Relaxed structures: P6/mmm TiB2(10-12) on I-4 Cu2ZnGeTe4(001)

4 cells of TiB2(10-12) on 2 of Cu2ZnGeTe4(001), with [14-5-3] along [110]; the film is strained by −1.0% and −2.6% in the plane and +0.4% along its normal. The learned potential PET-MAD placed the film on the substrate, for up to three pairs of terminations. DFT then relaxed up to 6 Å on each side of the interface, with the rest of the substrate held and the rest of the film rigid, and the same atoms of each slab alone.

The interface (64 B, 16 Cu, 8 Ge, 32 Te, 32 Ti and 8 Zn atoms), relaxed in r2SCAN+rVV10:
160
Lattice="5.9938 5.9938 0 -5.9938 5.9938 0 0 0 48" pbc="T T F"
Ge 1.368 9.97 7.207
Te 1.425 7.291 7.317
Te 1.09 2.091 7.531
Te -1.075 3.926 7.543
Te -1.348 10.322 7.516
Cu 3.636 6.529 8.328
Zn 0.06 0.183 9.019
Cu 2.967 3.017 9.027
Zn -0.08 5.886 9.037
Cu 2.914 8.94 8.95
Te -1.522 7.536 10.486
Te 1.458 10.464 10.494
Te -1.576 1.617 10.616
Te 1.525 4.445 10.581
Cu 0 2.997 12.057
Ge -2.997 5.994 12.057
Ge 2.997 5.994 12.057
Cu 0 8.991 12.057
Te 1.432 1.493 13.565
Te -1.432 4.501 13.565
Te 1.432 7.486 13.565
Te -1.432 10.495 13.565
Cu 0 0 15.04
Zn -2.997 2.997 15.04
Zn 2.997 2.997 15.04
Cu 0 5.994 15.04
Te -4.501 4.562 16.515
Te 1.493 4.562 16.515
Te -1.493 7.426 16.515
Te 4.501 7.426 16.515
Ge 0 2.997 18.023
Cu -2.997 5.994 18.023
Cu 2.997 5.994 18.023
Ge 0 8.991 18.023
Te -1.565 4.489 19.53
Te 4.429 4.489 19.53
Te -4.429 7.498 19.53
Te 1.565 7.498 19.53
Zn 0 0 21.005
Cu -2.997 2.997 21.005
Cu 2.997 2.997 21.005
Zn 0 5.994 21.005
Te -1.504 1.565 22.48
Te 1.504 4.429 22.48
Te -1.504 7.559 22.48
Te 1.504 10.423 22.48
Cu 0 2.997 23.988
Ge -2.997 5.994 23.988
Ge 2.997 5.994 23.988
Cu 0 8.991 23.988
Te 1.582 1.652 25.434
Te -1.427 4.506 25.504
Te -1.446 10.476 25.474
Te 1.524 7.524 25.578
Cu -5.815 5.968 26.526
Cu 0.068 5.983 26.966
Zn -2.846 9.009 27.132
Zn -2.835 2.954 27.172
Te 0.969 3.926 28.163
Te -4.659 4.678 28.266
Te -1.158 7.535 28.572
Te 3.966 5.676 29.348
Cu -2.344 5.475 29.447
Ge -2.027 2.947 29.519
Ti 0.366 2.843 30.544
Ti 0.267 5.771 30.485
Ti 0.31 8.873 30.514
Ti -5.604 5.781 30.566
B 2.462 5.818 30.961
B 2.481 8.807 30.979
B 2.569 2.828 31.085
B -3.441 5.799 31.108
B 1.78 7.314 31.331
B 1.834 4.309 31.399
B -4.142 7.323 31.361
B -4.165 4.308 31.454
Ti 4.073 7.317 31.848
Ti -1.931 4.306 31.895
Ti 4.051 4.308 31.902
Ti -1.933 7.319 31.858
B 0.353 1.322 32.31
B 0.347 4.317 32.306
B 0.336 7.31 32.282
B 0.34 10.311 32.332
B -0.389 5.815 32.747
B -0.393 8.807 32.75
B -0.379 2.815 32.773
B 5.612 5.82 32.776
Ti 1.882 5.817 33.243
Ti 1.882 8.802 33.243
Ti 1.879 2.815 33.287
Ti -4.111 5.817 33.281
B -1.834 2.813 33.699
B -1.835 5.814 33.703
B 4.157 5.817 33.698
B -1.835 8.808 33.709
B 3.428 7.311 34.149
B -2.567 4.313 34.16
B 3.428 4.316 34.162
B -2.566 7.311 34.158
Ti -0.297 1.318 34.618
Ti -0.295 4.316 34.615
Ti -0.289 7.31 34.604
Ti -0.296 10.309 34.618
B -4.016 4.31 35.09
B 1.978 4.321 35.088
B -4.015 7.311 35.096
B 1.979 7.312 35.08
B 1.251 2.818 35.544
B -4.743 5.811 35.545
B 1.25 5.816 35.541
B 1.249 8.808 35.541
Ti -2.472 2.817 36.01
Ti -2.472 5.813 36.01
Ti 3.521 5.813 36.01
Ti -2.472 8.81 36.01
B -0.2 2.817 36.462
B -0.2 5.814 36.462
B 5.794 5.814 36.462
B -0.2 8.81 36.462
B -0.925 1.318 36.918
B -0.925 4.315 36.918
B -0.925 7.312 36.918
B -0.925 10.309 36.918
Ti 1.344 4.315 37.384
Ti -4.65 7.312 37.384
Ti 1.344 7.312 37.384
Ti 1.344 10.309 37.384
B -2.38 4.315 37.841
B 3.614 4.315 37.841
B -2.38 7.312 37.841
B 3.614 7.312 37.841
B -3.118 5.814 38.291
B 2.876 5.814 38.291
B -3.118 8.811 38.291
B 2.876 8.811 38.291
Ti -0.808 2.815 38.728
Ti -0.808 5.812 38.728
Ti 5.186 5.812 38.728
Ti -0.808 8.809 38.728
B 1.424 2.817 39.266
B -4.57 5.814 39.266
B 1.424 5.814 39.266
B 1.424 8.81 39.266
B 0.698 1.317 39.715
B 0.698 4.314 39.715
B 0.698 7.311 39.715
B 0.698 10.308 39.715
Ti -2.981 4.314 40.136
Ti 3.013 4.314 40.136
Ti -2.981 7.311 40.136
Ti 3.013 7.311 40.136
B -0.8 1.319 40.571
B -0.8 4.316 40.571
B -0.8 7.312 40.571
B -0.8 10.309 40.571
B -1.565 2.816 40.853
B -1.565 5.813 40.853
B 4.429 5.813 40.853
B -1.565 8.81 40.853

The strained slab of P6/mmm TiB2(10-12) alone (64 B and 32 Ti atoms), relaxed in r2SCAN+rVV10:
96
Lattice="5.9938 5.9938 0 -5.9938 5.9938 0 0 0 24" pbc="T T F"
Ti 0.24 2.814 6.868
Ti -5.754 5.811 6.868
Ti 0.24 5.811 6.868
Ti 0.24 8.808 6.868
B 2.537 2.814 7.27
B -3.457 5.811 7.27
B 2.537 5.811 7.27
B 2.537 8.808 7.27
B -4.164 4.313 7.552
B 1.83 4.313 7.552
B -4.164 7.31 7.552
B 1.829 7.31 7.552
Ti -1.949 4.313 8.17
Ti 4.045 4.313 8.17
Ti -1.949 7.309 8.17
Ti 4.045 7.309 8.17
B 0.352 1.316 8.58
B 0.352 4.313 8.58
B 0.352 7.31 8.58
B 0.352 10.306 8.58
B -0.389 2.814 9.046
B -0.389 5.811 9.046
B 5.604 5.811 9.046
B -0.389 8.808 9.046
Ti 1.878 2.814 9.541
Ti -4.116 5.811 9.541
Ti 1.878 5.811 9.541
Ti 1.878 8.808 9.541
B -1.839 2.814 9.989
B -1.839 5.811 9.989
B 4.155 5.811 9.989
B -1.839 8.808 9.989
B -2.568 4.313 10.441
B 3.425 4.313 10.441
B -2.569 7.309 10.441
B 3.425 7.309 10.441
Ti -0.29 1.316 10.893
Ti -0.29 4.313 10.893
Ti -0.29 7.31 10.893
Ti -0.29 10.306 10.893
B -4.012 4.313 11.372
B 1.982 4.313 11.372
B -4.012 7.309 11.372
B 1.982 7.31 11.372
B 1.253 2.814 11.82
B -4.74 5.811 11.82
B 1.253 5.811 11.82
B 1.253 8.808 11.82
Ti -2.467 2.814 12.29
Ti -2.467 5.811 12.29
Ti 3.527 5.811 12.29
Ti -2.467 8.808 12.29
B -0.194 2.814 12.742
B -0.194 5.811 12.742
B 5.8 5.811 12.742
B -0.194 8.808 12.742
B -0.92 1.316 13.198
B -0.92 4.313 13.198
B -0.92 7.31 13.198
B -0.92 10.307 13.198
Ti 1.349 4.312 13.664
Ti -4.644 7.309 13.664
Ti 1.349 7.309 13.664
Ti 1.349 10.306 13.664
B -2.375 4.313 14.121
B 3.619 4.313 14.121
B -2.375 7.31 14.121
B 3.619 7.31 14.121
B -3.112 5.811 14.571
B 2.882 5.811 14.571
B -3.112 8.808 14.571
B 2.882 8.808 14.571
Ti -0.802 2.813 15.008
Ti -0.802 5.81 15.008
Ti 5.191 5.81 15.008
Ti -0.802 8.807 15.008
B 1.429 2.814 15.546
B -4.564 5.811 15.546
B 1.429 5.811 15.546
B 1.429 8.808 15.546
B 0.704 1.315 15.995
B 0.704 4.312 15.995
B 0.704 7.309 15.995
B 0.704 10.306 15.995
Ti -2.975 4.312 16.417
Ti 3.019 4.312 16.417
Ti -2.975 7.309 16.417
Ti 3.019 7.309 16.417
B -0.795 1.316 16.851
B -0.795 4.313 16.851
B -0.795 7.31 16.851
B -0.795 10.307 16.851
B -1.559 2.814 17.133
B -1.559 5.811 17.133
B 4.435 5.811 17.133
B -1.559 8.808 17.133

The interface (64 B, 16 Cu, 8 Ge, 32 Te, 32 Ti and 8 Zn atoms), relaxed in r2SCAN+rVV10:
160
Lattice="5.9938 5.9938 0 -5.9938 5.9938 0 0 0 48" pbc="T T F"
Ge 1.368 9.97 7.224
Te 1.425 7.291 7.334
Te 1.09 2.091 7.549
Te -1.348 10.322 7.533
Te -1.075 3.926 7.56
Cu 3.636 6.529 8.345
Zn 0.06 0.183 9.037
Cu 2.967 3.017 9.044
Cu 2.914 8.94 8.968
Zn -0.08 5.886 9.054
Te -1.522 7.536 10.503
Te 1.458 10.464 10.511
Te -1.576 1.617 10.633
Te 1.525 4.445 10.598
Cu 0 2.997 12.075
Ge -2.997 5.994 12.075
Ge 2.997 5.994 12.075
Cu 0 8.991 12.075
Te 1.432 1.493 13.582
Te -1.432 4.501 13.582
Te 1.432 7.486 13.582
Te -1.432 10.495 13.582
Cu 0 0 15.057
Zn -2.997 2.997 15.057
Zn 2.997 2.997 15.057
Cu 0 5.994 15.057
Te -4.501 4.562 16.532
Te 1.493 4.562 16.532
Te -1.493 7.426 16.532
Te 4.501 7.426 16.532
Ge 0 2.997 18.04
Cu -2.997 5.994 18.04
Cu 2.997 5.994 18.04
Ge 0 8.991 18.04
Te -1.565 4.489 19.547
Te 4.429 4.489 19.547
Te -4.429 7.498 19.547
Te 1.565 7.498 19.547
Zn 0 0 21.022
Cu -2.997 2.997 21.022
Cu 2.997 2.997 21.022
Zn 0 5.994 21.022
Te -1.504 1.565 22.497
Te 1.504 4.429 22.497
Te -1.504 7.559 22.497
Te 1.504 10.423 22.497
Cu 0 2.997 24.005
Ge -2.997 5.994 24.005
Ge 2.997 5.994 24.005
Cu 0 8.991 24.005
Te 1.544 1.626 25.493
Te -1.456 4.451 25.507
Te -1.345 10.554 25.496
Te 1.397 7.481 25.567
Cu 0.006 0.254 26.973
Zn -2.85 2.882 27.036
Cu -0.009 5.92 26.966
Zn 3.153 3.169 27.128
Te -1.705 7.198 28.387
Te 4.051 6.927 28.466
Te 1.046 10.329 28.745
Te 1.157 4.457 28.772
Ge 1.168 1.287 28.91
Cu -2.756 4.297 30.178
B -0.66 1.295 30.343
B -0.623 4.294 30.335
B -0.556 7.313 30.358
B -0.593 10.279 30.402
B -1.286 2.811 30.811
B -1.271 5.795 30.807
B 4.71 5.763 30.834
B -1.281 8.803 30.827
Ti 0.955 2.796 31.271
Ti -5.042 5.791 31.309
Ti 0.954 5.813 31.269
Ti 0.946 8.767 31.29
B -2.757 2.782 31.713
B -2.744 5.806 31.723
B 3.241 5.78 31.712
B -2.751 8.799 31.687
B 2.515 4.293 32.132
B -3.483 7.3 32.105
B 2.513 7.28 32.111
B -3.469 4.294 32.211
Ti -1.225 1.297 32.61
Ti -1.234 7.294 32.614
Ti -1.206 4.293 32.673
Ti -1.224 10.284 32.66
B 1.067 1.3 33.079
B 1.069 4.298 33.079
B 1.066 7.289 33.084
B 1.06 10.285 33.096
B 0.333 2.796 33.535
B -5.665 5.794 33.542
B 0.331 5.794 33.536
B 0.327 8.786 33.539
Ti 2.598 2.793 33.99
Ti -3.398 5.798 34
Ti 2.596 5.794 33.999
Ti 2.595 8.782 34.006
B -1.12 2.795 34.473
B -1.12 5.793 34.475
B 4.872 5.793 34.473
B -1.122 8.79 34.474
B -1.85 4.294 34.926
B 4.14 4.294 34.922
B -1.855 7.292 34.916
B 4.14 7.29 34.919
Ti 0.42 1.299 35.382
Ti 0.422 4.292 35.385
Ti 0.418 7.291 35.383
Ti 0.42 10.29 35.39
B -3.296 4.294 35.855
B 2.698 4.294 35.855
B -3.295 7.291 35.855
B 2.698 7.291 35.855
B 1.973 2.796 36.3
B -4.021 5.793 36.3
B 1.973 5.793 36.3
B 1.973 8.79 36.3
Ti -1.758 2.796 36.775
Ti -1.758 5.793 36.775
Ti 4.235 5.793 36.775
Ti -1.758 8.79 36.775
B 0.523 2.796 37.225
B -5.47 5.793 37.225
B 0.523 5.793 37.225
B 0.523 8.79 37.225
B -0.212 1.298 37.664
B -0.212 4.295 37.664
B -0.212 7.292 37.664
B -0.212 10.288 37.664
Ti -3.925 4.294 38.119
Ti 2.069 4.294 38.119
Ti -3.925 7.29 38.119
Ti 2.069 7.29 38.119
B -1.659 4.294 38.619
B -1.659 7.291 38.619
B 4.335 7.291 38.619
B -1.659 10.288 38.619
B -2.396 2.796 39.086
B -2.396 5.793 39.086
B 3.598 5.793 39.086
B -2.396 8.79 39.086
Ti -0.079 2.795 39.489
Ti -0.079 5.792 39.489
Ti -0.079 8.789 39.489
Ti -0.079 11.786 39.489
B 2.131 2.797 40.146
B -3.862 5.794 40.146
B 2.132 5.794 40.146
B 2.131 8.79 40.146
B 1.398 4.294 40.392
B -4.596 7.291 40.392
B 1.398 7.291 40.392
B 1.398 10.288 40.392
Ti -2.248 4.296 40.816
Ti 3.746 4.296 40.816
Ti -2.248 7.293 40.816
Ti 3.746 7.293 40.816

The strained slab of P6/mmm TiB2(10-12) alone (64 B and 32 Ti atoms), relaxed in r2SCAN+rVV10:
96
Lattice="5.9938 5.9938 0 -5.9938 5.9938 0 0 0 24" pbc="T T F"
B -0.48 1.304 6.863
B -0.48 4.301 6.863
B -0.48 7.298 6.863
B -0.48 10.295 6.863
B -1.228 2.803 7.179
B -1.228 5.799 7.179
B 4.766 5.799 7.179
B -1.228 8.796 7.179
Ti 0.959 2.803 7.555
Ti -5.035 5.799 7.555
Ti 0.959 5.799 7.555
Ti 0.959 8.796 7.555
B -2.742 2.803 8.002
B -2.742 5.799 8.002
B 3.252 5.799 8.002
B -2.742 8.796 8.002
B -3.47 4.301 8.434
B 2.524 4.301 8.434
B -3.47 7.298 8.434
B 2.524 7.298 8.434
Ti -1.238 1.304 8.97
Ti -1.238 4.301 8.97
Ti -1.238 7.298 8.97
Ti -1.238 10.295 8.97
B 1.07 1.304 9.389
B 1.07 4.301 9.389
B 1.07 7.298 9.389
B 1.07 10.295 9.389
B 0.338 2.803 9.86
B -5.655 5.799 9.86
B 0.338 5.799 9.86
B 0.338 8.796 9.86
Ti 2.599 2.802 10.32
Ti -3.395 5.799 10.32
Ti 2.599 5.799 10.32
Ti 2.599 8.796 10.32
B -1.118 2.803 10.789
B -1.118 5.799 10.789
B 4.876 5.799 10.789
B -1.118 8.796 10.789
B -1.846 4.301 11.242
B 4.148 4.301 11.242
B -1.846 7.298 11.242
B 4.148 7.298 11.242
Ti 0.426 1.304 11.703
Ti 0.426 4.301 11.703
Ti 0.426 7.298 11.703
Ti 0.426 10.295 11.703
B -3.293 4.301 12.173
B 2.701 4.301 12.173
B -3.293 7.298 12.173
B 2.701 7.298 12.173
B 1.976 2.803 12.619
B -4.018 5.799 12.619
B 1.976 5.799 12.619
B 1.976 8.796 12.619
Ti -1.756 2.803 13.093
Ti -1.755 5.8 13.093
Ti 4.238 5.8 13.093
Ti -1.756 8.796 13.093
B 0.526 2.803 13.543
B -5.468 5.8 13.543
B 0.526 5.8 13.543
B 0.526 8.796 13.543
B -0.209 1.304 13.982
B -0.209 4.301 13.982
B -0.209 7.298 13.982
B -0.209 10.295 13.982
Ti -3.922 4.3 14.437
Ti 2.072 4.3 14.437
Ti -3.922 7.297 14.437
Ti 2.072 7.297 14.437
B -1.656 4.301 14.937
B -1.656 7.298 14.937
B 4.338 7.298 14.937
B -1.656 10.295 14.937
B -2.393 2.803 15.405
B -2.393 5.8 15.405
B 3.601 5.8 15.405
B -2.393 8.797 15.405
Ti -0.076 2.802 15.807
Ti -0.076 5.798 15.807
Ti -0.076 8.795 15.807
Ti -0.076 11.792 15.807
B 2.134 2.804 16.464
B -3.859 5.8 16.464
B 2.134 5.8 16.464
B 2.134 8.797 16.464
B 1.401 4.301 16.71
B -4.593 7.297 16.71
B 1.401 7.297 16.71
B 1.401 10.294 16.71
Ti -2.245 4.303 17.134
Ti 3.749 4.303 17.134
Ti -2.245 7.299 17.134
Ti 3.749 7.299 17.134
